Relaxed surfaces of PbNb16C8Si6In (P-6m2)

Miller indices refer to the conventional cell with roughly a = 3.2 Å, c = 51.2 Å. A slab's termination, or an adsorbate's site, needn't be the most stable one. Unless it was free, the lattice is the bulk crystal's, which may come from another functional.

A (0001) slab (8 C, 1 In, 16 Nb, 1 Pb and 6 Si atoms), relaxed in r2SCAN with the first 26 atoms held:
32
Lattice="3.2355 0 0 -1.6178 2.802 0 0 0 63.4944" pbc="T T F"
Nb 0 0 12.155
Si 0 1.868 14.042
Nb 0 0 15.921
C 1.618 0.934 17.116
Nb 0 1.868 18.311
Si 0 0 20.192
Nb 0 1.868 22.075
C 1.618 0.934 23.268
Nb 0 0 24.463
Si 0 1.868 26.342
Nb 0 0 28.216
C 1.618 0.934 29.429
Nb 0 1.868 30.576
In 0 0 32.96
Nb 0 1.868 35.344
C 1.618 0.934 36.491
Nb 0 0 37.704
Si 0 1.868 39.578
Nb 0 0 41.457
C 1.618 0.934 42.652
Nb 0 1.868 43.845
Si 0 0 45.727
Nb 0 1.868 47.609
C 1.618 0.934 48.804
Nb 0 0 49.998
Si 0 1.868 51.878
Pb 0 0 7.203
Nb 0 1.868 9.805
C 1.618 0.934 10.933
Nb 0 0 53.768
C 1.618 0.934 54.994
Nb 0 1.868 56.078
